Relaxed surfaces of Ag2HgSnTe4 (Pmn21)

Miller indices refer to the conventional cell with roughly a = 9.1 Å, b = 7.9 Å, c = 7.5 Å. A slab's termination, or an adsorbate's site, needn't be the most stable one. Unless it was free, the lattice is the bulk crystal's, which may come from another functional.

A (010) slab (8 Ag, 4 Hg, 4 Sn and 16 Te atoms), relaxed in r2SCAN+rVV10:
32
Lattice="7.5037 0 0 0 9.0377 0 0 0 27.6194" pbc="T T F"
Te 4.627 2.192 7.07
Te 4.627 6.845 7.07
Ag 7.128 2.342 8.042
Ag 7.128 6.695 8.042
Te 1.029 0 8.328
Sn 3.82 0 8.589
Hg 4.137 4.519 8.603
Te 1.106 4.519 8.689
Hg 0.092 0 10.968
Te 4.739 0 11.192
Sn 0.071 4.519 11.242
Te 4.784 4.519 11.319
Ag 3.683 2.237 12.407
Ag 3.683 6.801 12.407
Te 0.937 2.238 12.584
Te 0.937 6.8 12.584
Te 4.689 2.281 15.035
Te 4.689 6.757 15.035
Ag 7.435 2.282 15.212
Ag 7.435 6.756 15.212
Te 1.033 0 16.301
Sn 3.822 0 16.378
Te 0.988 4.519 16.428
Hg 3.844 4.519 16.652
Te 4.858 0 18.931
Hg 0.385 0 19.016
Sn 0.068 4.519 19.031
Te 4.781 4.519 19.292
Ag 3.376 2.176 19.577
Ag 3.376 6.861 19.577
Te 0.875 2.327 20.55
Te 0.875 6.711 20.55

A (101) slab (8 Ag, 4 Hg, 4 Sn and 16 Te atoms), relaxed in r2SCAN+rVV10 with the first 10 atoms held:
32
Lattice="7.8517 0 0 0 11.7467 0 0 0 25.9464" pbc="T T F"
Ag 5.305 5.243 11.397
Ag 2.547 11.116 11.397
Te 2.684 4.606 12.176
Te 5.168 10.479 12.176
Hg 6.673 1.037 12.973
Hg 1.179 6.91 12.973
Te 1.456 0.44 13.692
Te 6.396 6.313 13.692
Ag 2.547 2.892 14.322
Ag 5.305 8.766 14.322
Te 1.224 5.116 7.686
Te 6.483 10.557 7.685
Hg 0.834 0.053 8.496
Ag 5.757 1.018 9.056
Te 5.329 6.798 9.13
Ag 2.632 6.958 9.115
Te 2.929 1.351 9.454
Sn 1.345 3.707 9.926
Sn 6.463 9.056 10.124
Te 1.311 8.729 10.732
Te 6.65 2.861 10.78
Te 5.179 2.38 14.93
Te 2.669 8.034 15.059
Sn 6.759 4.5 15.81
Sn 1.372 10.388 15.876
Te 6.438 10.404 16.418
Ag 2.838 5.759 16.587
Te 1.281 3.584 16.75
Ag 4.283 0.692 16.769
Hg 5.889 7.948 17.249
Te 5.246 5.48 17.981
Te 2.616 11.006 18.198

A (112) slab (16 Ag, 8 Hg, 8 Sn and 32 Te atoms), relaxed in r2SCAN+rVV10 with the first 24 atoms held:
64
Lattice="11.9721 0 0 -1.6732 14.0298 0 0 0 26.8818" pbc="T T F"
Te 8.598 7.983 11.146
Hg 9.526 13.314 11.196
Te 8.489 0.048 11.728
Hg 9.334 5.299 11.829
Ag 5.092 11.872 11.934
Te 4.286 6.691 12.008
Ag 5.162 4.112 12.406
Te 2.601 12.88 12.53
Te 0.072 5.453 12.747
Sn 0.896 10.724 12.793
Sn 0.842 2.843 13.342
Te 10.261 11.549 13.329
Ag 8.548 9.335 13.54
Te 7.606 4.118 13.682
Ag 8.618 1.575 14.012
Te 6.104 10.486 14.092
Te 3.449 2.974 14.316
Hg 4.376 8.306 14.366
Te 1.667 9.07 14.899
Hg 4.185 0.291 14.999
Ag -0.058 6.864 15.104
Te 11.109 1.682 15.178
Ag 10.312 13.134 15.576
Te 9.424 7.872 15.701
Te 5.243 14.011 7.413
Te 5.895 6.673 7.634
Te 2.556 13.235 7.808
Te 1.513 5.656 8.023
Ag 7.912 5.223 8.427
Ag 7.132 12.311 8.422
Hg 3.986 4.724 8.583
Te 9.793 12.25 8.61
Hg 2.67 10.899 9.251
Te 9.638 3.535 9.402
Ag 0.627 3.697 9.546
Sn 7.582 1.654 9.647
Te 5.438 10.447 9.615
Ag 10.146 9.904 9.874
Te 5.021 2.645 10.169
Sn 5.998 7.811 10.156
Ag 3.521 0.288 10.28
Te 0.864 9.184 10.451
Ag 1.813 6.378 10.681
Te 1.043 1.45 10.96
Te 6.895 0.431 15.848
Sn 7.668 5.729 15.988
Te 4.92 6.254 16.361
Sn 6.022 11.86 16.535
Te 0.842 13.107 16.872
Ag 3.283 3.894 16.95
Te 0.946 5.427 17.237
Ag 1.98 10.415 17.374
Hg 10.886 3.331 17.542
Te 8.532 12.323 17.641
Hg 9.784 9.884 17.664
Ag 6.532 2.305 17.781
Ag 4.401 8.434 17.8
Te 8.375 4.31 18.244
Sn 2.287 1.399 18.355
Te 4.427 10.961 18.586
Sn 1.909 7.482 18.896
Te 4.356 2.834 19.298
Te 0.043 9.548 19.252
Te -0.069 1.663 19.584

A (113) slab (20 Ag, 10 Hg, 10 Sn and 40 Te atoms), relaxed in r2SCAN+rVV10 with the first 29 atoms held:
80
Lattice="11.9721 0 0 3.4763 19.3002 0 0 0 25.7234" pbc="T T F"
Hg 4.376 4.667 10.96
Te 6.104 6.863 11.047
Te 10.37 15.959 11.198
Sn 11.141 13.286 11.356
Ag 11.914 3.124 11.451
Te 1.667 5.333 11.61
Ag 6.945 11.925 11.809
Te 5.933 14.488 11.902
Sn 7.719 1.85 12.11
Te 9.424 4.02 12.204
Te 13.748 13.256 12.339
Ag 3.399 0.357 12.618
Hg 2.511 10.497 12.572
Te 5.112 2.576 12.774
Ag 10.312 9.231 12.946
Te 9.436 11.84 12.977
Hg 14.675 18.507 13.264
Te 0.955 1.402 13.351
Te 5.221 10.498 13.503
Sn 5.992 7.825 13.66
Ag 10.241 16.963 13.755
Te 11.965 19.173 13.915
Ag 1.796 6.464 14.113
Te 12.755 9.027 14.206
Sn 6.045 15.689 14.414
Te 7.751 17.86 14.509
Te 8.598 7.795 14.644
Hg 9.334 5.036 14.876
Ag 13.697 14.197 14.923
Te 12.092 5.797 7.327
Te 7.055 15.188 7.534
Te 9.437 4.93 7.554
Te 2.81 13.792 7.879
Ag 1.963 3.878 8.141
Te 4.642 4.081 8.216
Sn 5.387 13.325 8.496
Sn 4.506 18.237 8.553
Hg 9.86 2.43 8.727
Te 10.623 12.648 8.656
Ag 13.233 11.759 8.794
Ag 4.794 1.554 9.092
Te 0.514 1.765 9.112
Te 6.613 10.995 9.193
Te 7.637 0.879 9.48
Hg 10.083 10.199 9.489
Sn 12.662 7.135 9.772
Te 2.251 9.447 9.764
Ag 4.913 9.08 10.027
Ag 8.436 5.525 10.083
Hg 7.762 15.976 10.127
Te 6.952 18.698 10.058
Ag 12.199 17.785 10.242
Ag 3.573 14.543 10.47
Te 10.068 7.806 10.627
Te 14.803 17.26 10.695
Te 3.4 16.377 15.023
Ag 5.481 3.57 15.331
Te 4.354 6.313 15.292
Te 12.067 4.894 15.582
Te 11.239 15.238 15.625
Hg 9.355 13.004 15.737
Sn 0.965 2.278 16.001
Ag 5.205 11.409 16.136
Te 6.73 13.809 16.311
Ag 8.763 0.99 16.497
Te 7.829 3.604 16.681
Ag 8.381 9.552 16.687
Sn 12.937 10.433 16.655
Hg 4.731 0.19 16.778
Te 2.726 12.515 16.812
Ag 14.636 18.245 16.778
Te 3.487 2.615 17.12
Hg 4.443 8.371 17.223
Ag 12.976 6.65 17.28
Te 10.403 11.168 17.571
Sn 12.227 17.04 17.57
Te 11.212 1.325 17.903
Te 6.264 10.05 18.274
Te 10.425 19.02 18.313
Te 1.913 8.698 18.613

A (012) slab (16 Ag, 8 Hg, 8 Sn and 32 Te atoms), relaxed in r2SCAN+rVV10 with the first 22 atoms held:
64
Lattice="9.0377 0 0 0 17.4041 0 0 0 27.9408" pbc="T T F"
Te 0 12.065 12.032
Te 4.519 11.922 12.057
Sn 4.519 9.175 12.338
Hg 0 9.285 12.325
Ag 2.23 16.689 12.781
Ag 6.808 16.689 12.781
Te 0 0.845 13.192
Te 4.519 0.736 13.287
Te 2.282 8.297 13.748
Te 6.756 8.297 13.748
Ag 2.289 5.499 13.97
Ag 6.748 5.499 13.97
Sn 0 13.11 14.616
Hg 4.519 13.03 14.693
Te 2.237 14.758 14.819
Te 6.801 14.758 14.819
Te 4.519 4.838 15.442
Te 0 4.981 15.417
Sn 4.519 2.09 15.723
Hg 0 2.201 15.71
Ag 2.23 9.605 16.167
Ag 6.808 9.605 16.167
Sn 0.036 9.743 7.399
Te 7.032 11.73 7.913
Te 2.035 11.766 7.936
Hg 4.526 10.71 8.316
Te 4.934 1.456 8.442
Sn 4.573 15.987 8.389
Ag 2.335 1.547 8.619
Te 8.76 1.608 8.724
Te 0.033 8.106 9.763
Te 4.504 8.1 9.754
Hg 8.999 16.35 9.765
Ag 2.241 6.617 10.21
Ag 6.81 6.701 10.169
Te 6.534 15.28 10.427
Te 2.477 15.383 10.371
Ag 6.756 12.474 10.531
Ag 2.284 12.573 10.552
Hg 4.605 2.362 11.02
Sn 9.014 2.801 11.214
Te 2.347 4.253 11.479
Te 6.711 4.35 11.488
Te 4.524 11.087 16.649
Te 0.003 11.221 16.62
Te 2.272 1.117 17.086
Te 6.757 1.127 17.092
Ag 2.145 15.62 17.425
Ag 6.747 15.619 17.436
Sn 0.017 6.08 18.009
Te 6.624 7.402 17.957
Hg 4.034 5.734 18.195
Te 2.143 7.817 18.339
Te 4.446 15.264 18.858
Ag 2.28 3.022 19.024
Ag 6.686 3.076 18.989
Te 8.977 15.558 18.976
Sn 4.505 12.526 19.111
Ag 7.01 9.716 19.156
Hg 0.247 12.862 19.245
Te 9.009 4.153 19.967
Te 4.485 4.004 20.246
Te 2.33 11.447 20.396
Te 6.793 11.914 20.58

A (012) slab (24 Ag, 12 Hg, 12 Sn and 48 Te atoms), relaxed in r2SCAN+rVV10 with the first 22 atoms held:
96
Lattice="9.0377 0 0 0 17.4041 0 0 0 34.7113" pbc="T T F"
Te 4.519 4.838 15.442
Te 0 4.981 15.417
Sn 4.519 2.09 15.723
Hg 0 2.201 15.71
Ag 2.23 9.605 16.167
Ag 6.808 9.605 16.167
Te 0 11.165 16.577
Te 4.519 11.056 16.672
Te 2.282 1.213 17.133
Te 6.756 1.213 17.133
Ag 2.289 15.819 17.356
Ag 6.748 15.819 17.356
Sn 0 6.025 18.001
Hg 4.519 5.946 18.078
Te 2.237 7.674 18.204
Te 6.801 7.674 18.204
Te 4.519 15.158 18.827
Te 0 15.3 18.802
Sn 4.519 12.41 19.108
Hg 0 12.52 19.095
Ag 2.23 2.52 19.552
Ag 6.808 2.52 19.552
Sn 0.022 9.619 7.393
Te 7.051 11.645 7.949
Te 1.988 11.695 7.926
Hg 4.509 10.731 8.255
Sn 4.599 15.982 8.339
Te 4.989 1.449 8.462
Ag 2.391 1.557 8.672
Te 8.81 1.601 8.731
Hg 9.02 16.32 9.738
Te 0.036 8.007 9.79
Te 4.462 8.077 9.756
Ag 6.758 6.686 10.187
Ag 2.251 6.532 10.293
Te 2.507 15.385 10.336
Te 6.557 15.25 10.377
Ag 2.309 12.575 10.509
Ag 6.75 12.433 10.557
Hg 4.808 2.191 11.091
Sn 9.031 2.792 11.222
Te 2.412 4.135 11.486
Te 6.729 4.334 11.53
Te 0.031 12.052 12.017
Te 4.501 11.917 12.075
Sn 4.499 9.16 12.32
Hg 0.027 9.272 12.291
Ag 6.759 16.629 12.74
Ag 2.095 16.659 12.736
Te 8.948 0.837 13.198
Te 4.444 0.618 13.346
Te 6.752 8.316 13.741
Te 2.287 8.256 13.767
Ag 2.286 5.44 13.91
Ag 6.749 5.534 14.005
Sn 9.037 13.086 14.594
Hg 4.509 13.046 14.699
Te 6.807 14.745 14.828
Te 2.219 14.759 14.819
Te 4.517 3.973 20.027
Te 9.036 4.08 19.952
Te 6.761 11.564 20.539
Te 2.286 11.557 20.552
Ag 2.357 8.753 20.74
Ag 6.737 8.752 20.764
Sn 0.006 16.305 21.411
Hg 4.529 16.251 21.492
Te 2.242 0.579 21.567
Te 6.813 0.585 21.577
Te 0.04 8.184 22.124
Te 4.522 8.102 22.283
Sn 4.479 5.342 22.471
Hg 9.006 5.43 22.531
Ag 2.222 12.831 23.019
Ag 6.935 12.899 22.991
Te 4.562 14.294 23.438
Te 0.065 14.51 23.478
Te 2.259 4.324 23.843
Te 6.713 4.333 23.829
Ag 2.158 1.4 24.191
Ag 6.808 1.405 24.208
Sn 0.011 9.255 24.732
Te 6.639 10.625 24.688
Hg 4.048 9.03 25.107
Te 2.095 11.032 25.154
Te 4.479 1.087 25.63
Ag 6.683 6.263 25.742
Te 9.01 1.457 25.794
Ag 2.311 6.218 25.793
Sn 4.543 15.757 25.889
Ag 7.053 12.901 25.961
Hg 0.286 16.191 26.193
Te 9.012 7.341 26.702
Te 4.504 7.188 27.043
Te 2.371 14.687 27.195
Te 6.823 15.11 27.37

A (103) slab (20 Ag, 10 Hg, 10 Sn and 40 Te atoms), relaxed in r2SCAN+rVV10 with the first 28 atoms held:
80
Lattice="7.8517 0 0 0 28.1324 0 0 0 26.2031" pbc="T T F"
Te 1.316 9.454 11.21
Te 6.536 23.52 11.21
Hg 6.673 14.048 11.553
Hg 1.179 28.114 11.553
Te 5.168 11.62 11.771
Te 2.684 25.686 11.771
Ag 5.305 2.228 12.021
Ag 2.547 16.294 12.021
Te 1.456 13.799 12.453
Te 6.396 27.865 12.453
Sn 1.284 4.347 12.724
Sn 6.568 18.413 12.724
Te 2.684 1.952 12.989
Te 5.168 16.018 12.989
Ag 5.305 6.525 13.211
Ag 2.547 20.591 13.211
Te 6.536 4.098 13.621
Te 1.316 18.164 13.621
Hg 1.179 8.692 13.963
Hg 6.673 22.758 13.963
Te 2.684 6.264 14.182
Te 5.168 20.33 14.182
Ag 5.305 10.938 14.432
Ag 2.547 25.004 14.432
Te 6.396 8.443 14.864
Te 1.456 22.509 14.864
Sn 1.284 13.057 15.134
Sn 6.568 27.123 15.134
Sn 6.796 0.838 7.243
Sn 1.056 14.904 7.243
Te 6.912 10.462 7.58
Te 0.939 24.528 7.58
Ag 4.963 12.281 8.014
Te 2.27 12.442 8.041
Ag 2.889 26.348 8.014
Te 5.581 26.508 8.041
Te 1.416 0.44 8.755
Te 6.436 14.506 8.755
Ag 2.783 2.684 9.193
Ag 5.069 16.75 9.193
Te 5.464 2.52 9.265
Te 2.387 16.587 9.265
Hg 6.507 4.998 9.678
Hg 1.345 19.064 9.678
Te 1.473 4.926 9.959
Te 6.379 18.992 9.959
Sn 6.623 9.812 10.186
Sn 1.229 23.878 10.186
Ag 2.605 7.329 10.277
Ag 5.246 21.395 10.277
Te 5.288 7.33 10.53
Te 2.563 21.396 10.53
Ag 2.578 11.921 10.7
Ag 5.273 25.987 10.7
Te 2.648 10.617 15.445
Te 5.204 24.684 15.445
Ag 2.938 1.85 15.714
Ag 4.914 15.917 15.714
Te 6.392 13.22 15.789
Te 1.46 27.286 15.789
Hg 6.888 3.167 16.435
Hg 0.964 17.233 16.435
Ag 2.489 5.265 16.742
Ag 5.363 19.331 16.742
Te 5.266 0.775 16.777
Te 2.586 14.841 16.777
Sn 6.563 7.27 17.43
Hg 5.981 11.129 17.403
Sn 1.289 21.337 17.43
Hg 1.871 25.195 17.403
Te 1.448 2.93 17.688
Ag 2.786 8.96 17.656
Te 6.404 16.996 17.688
Ag 5.066 23.027 17.656
Te 5.102 4.988 17.759
Te 2.75 19.054 17.759
Te 1.199 6.986 18.541
Te 6.653 21.052 18.541
Te 5.21 9.176 19.028
Te 2.642 23.242 19.028

A (112) slab (16 Ag, 8 Hg, 8 Sn and 32 Te atoms), relaxed in r2SCAN+rVV10 with the first 24 atoms held:
64
Lattice="11.9721 0 0 -1.6732 14.0298 0 0 0 28.0448" pbc="T T F"
Te 5.112 2.527 11.87
Sn 5.992 7.851 11.883
Ag 3.399 0.314 12.081
Te 0.783 9.127 12.223
Te 0.955 1.465 12.633
Ag 1.796 6.583 12.553
Te 8.598 7.983 12.858
Hg 9.526 13.314 12.907
Te 8.489 0.048 13.44
Hg 9.334 5.299 13.54
Ag 5.092 11.872 13.645
Te 4.286 6.691 13.719
Ag 5.162 4.112 14.117
Te 2.601 12.88 14.242
Te 0.072 5.453 14.458
Sn 0.896 10.724 14.505
Te 10.261 11.549 15.041
Sn 0.842 2.843 15.053
Ag 8.548 9.335 15.251
Te 7.606 4.118 15.394
Ag 8.618 1.575 15.723
Te 6.104 10.486 15.803
Te 3.449 2.974 16.028
Hg 4.376 8.306 16.077
Te 0.546 1.238 8.074
Sn -0.538 12.405 8.368
Hg 9.994 0.702 8.561
Te -0.426 7.027 8.884
Te 7.407 0.233 9.017
Te 6.189 6.598 9.429
Te 1.979 13.138 9.586
Ag 9.007 6.341 9.758
Ag 7.201 12.176 10.079
Hg 4.127 4.864 10.327
Te 1.243 5.144 10.27
Ag -0.137 2.628 10.373
Te 9.763 11.565 10.594
Ag 10.357 8.747 10.741
Hg 2.491 10.823 10.87
Te 9.442 3.842 11.022
Te 5.289 10.473 11.263
Sn 7.713 1.742 11.37
Te 1.626 9.046 16.616
Hg 3.969 0.199 16.698
Te 11.134 1.63 16.903
Ag -0.098 6.622 16.974
Ag 10.082 12.931 17.4
Te 6.755 0.444 17.482
Te 9.47 7.972 17.499
Sn 7.748 5.853 17.605
Te 5.008 6.301 18.013
Ag 2.771 4.272 18.3
Sn 6.066 11.918 18.278
Ag 2.17 11.028 18.41
Hg 10.956 3.863 18.605
Te 0.667 13.31 18.727
Ag 4.847 8.608 19.246
Ag 6.324 2.451 19.316
Te 0.815 5.713 19.399
Te 8.473 12.185 19.434
Te 8.378 4.237 19.755
Te 4.294 10.989 20.177
Sn 4.442 0.486 20.303
Te 3.956 3.196 20.564

A (001) slab (8 Ag, 4 Hg, 4 Sn and 16 Te atoms), relaxed in r2SCAN+rVV10 with the first 16 atoms held:
32
Lattice="7.8517 0 0 0 9.0377 0 0 0 26.7373" pbc="T T F"
Ag 2.547 2.23 10.952
Ag 2.547 6.808 10.952
Sn 6.568 0 11.064
Hg 6.673 4.519 11.099
Te 1.316 0 11.995
Te 5.168 2.237 11.958
Te 1.456 4.519 12.034
Te 5.168 6.801 11.958
Ag 5.305 2.289 14.704
Ag 5.305 6.748 14.704
Sn 1.284 4.519 14.815
Hg 1.179 0 14.851
Te 2.684 2.282 15.709
Te 6.536 4.519 15.747
Te 2.684 6.756 15.709
Te 6.396 0 15.785
Sn 1.192 4.519 6.579
Hg 1.494 0 7.961
Ag 5.209 2.347 7.981
Ag 5.209 6.691 7.981
Te 6.514 0 8.247
Te 2.555 2.498 8.18
Te 6.741 4.519 8.241
Te 2.555 6.539 8.18
Ag 2.58 2.24 18.513
Ag 2.58 6.798 18.513
Sn 6.58 0 18.599
Hg 6.741 4.519 18.716
Te 1.339 0 19.536
Te 5.21 2.234 19.538
Te 5.21 6.804 19.538
Te 1.506 4.519 19.567

A (012) slab (16 Ag, 8 Hg, 8 Sn and 32 Te atoms), relaxed in r2SCAN+rVV10 with the first 24 atoms held:
64
Lattice="9.0377 0 0 0 17.4041 0 0 0 27.2955" pbc="T T F"
Te 4.519 1.603 11.412
Te 0 1.746 11.386
Sn 4.519 16.259 11.692
Hg 0 16.369 11.679
Ag 2.23 6.37 12.136
Ag 6.808 6.37 12.136
Te 0 7.93 12.546
Te 4.519 7.821 12.642
Te 2.282 15.382 13.103
Te 6.756 15.382 13.103
Ag 2.289 12.583 13.325
Ag 6.748 12.583 13.325
Hg 4.519 2.711 14.048
Sn 0 2.79 13.97
Te 2.237 4.439 14.174
Te 6.801 4.439 14.174
Te 4.519 11.922 14.797
Te 0 12.065 14.772
Sn 4.519 9.175 15.078
Hg 0 9.285 15.065
Ag 2.23 16.689 15.521
Ag 6.808 16.689 15.521
Te 0 0.845 15.932
Te 4.519 0.736 16.027
Sn 0 16.829 6.794
Te 2.025 1.428 7.295
Te 7.013 1.428 7.295
Hg 4.519 0.373 7.674
Sn 4.519 5.729 7.782
Te 4.519 8.553 7.818
Te 0 8.716 8.039
Hg 0 6.154 9.093
Te 0 15.163 9.134
Te 4.519 15.17 9.118
Ag 2.241 13.723 9.583
Ag 6.797 13.723 9.583
Te 2.46 5.028 9.753
Te 6.578 5.028 9.753
Ag 2.282 2.233 9.903
Ag 6.756 2.233 9.903
Hg 4.519 9.446 10.36
Sn 0 9.849 10.521
Te 2.33 11.363 10.862
Te 6.707 11.363 10.862
Te 2.275 8.26 16.463
Te 6.762 8.26 16.463
Ag 2.203 5.371 16.759
Ag 6.834 5.371 16.759
Te 2.353 14.474 17.329
Te 6.685 14.474 17.329
Sn 0 13.017 17.408
Hg 4.519 12.386 17.577
Te 4.519 5.015 18.156
Te 0 5.318 18.318
Sn 4.519 2.287 18.416
Hg 0 2.585 18.355
Ag 2.402 10.075 18.494
Ag 6.636 10.075 18.494
Ag 2.078 16.745 18.614
Ag 6.96 16.745 18.614
Te 0 11.135 19.381
Te 2.271 1.608 19.92
Te 6.767 1.608 19.92
Te 4.519 11.029 19.895

A (011) slab (8 Ag, 4 Hg, 4 Sn and 16 Te atoms), relaxed in r2SCAN+rVV10 with the first 12 atoms held:
32
Lattice="9.0377 0 0 0 10.8607 0 0 0 25.2495" pbc="T T F"
Sn 0 3.543 10.866
Hg 4.519 3.492 10.964
Te 2.282 9.56 11.541
Te 6.756 9.56 11.541
Ag 2.289 6.971 12.625
Ag 6.748 6.971 12.625
Te 0 2.306 13.335
Ag 2.23 0.696 13.432
Ag 6.808 0.696 13.432
Te 4.519 2.232 13.46
Te 4.519 6.801 14.229
Te 0 6.929 14.161
Te 0.025 8.352 7.478
Te 4.53 8.089 7.851
Ag 2.09 7.068 8.596
Ag 6.987 7.095 8.615
Ag 2.188 1.55 8.698
Te 4.794 1.599 8.802
Te 8.632 1.788 8.776
Hg 0.003 9.932 9.74
Sn 4.535 9.928 9.902
Te 2.257 5.169 10.537
Te 6.79 5.203 10.561
Sn 4.475 4.278 15.444
Hg 0.194 4.411 15.357
Hg 4.203 9.232 15.755
Te 6.885 9.99 15.823
Te 1.88 10.553 16.08
Ag 6.975 1.695 16.364
Sn 0.108 8.333 16.669
Te 6.777 4.235 17.011
Te 2.32 3.898 17.071
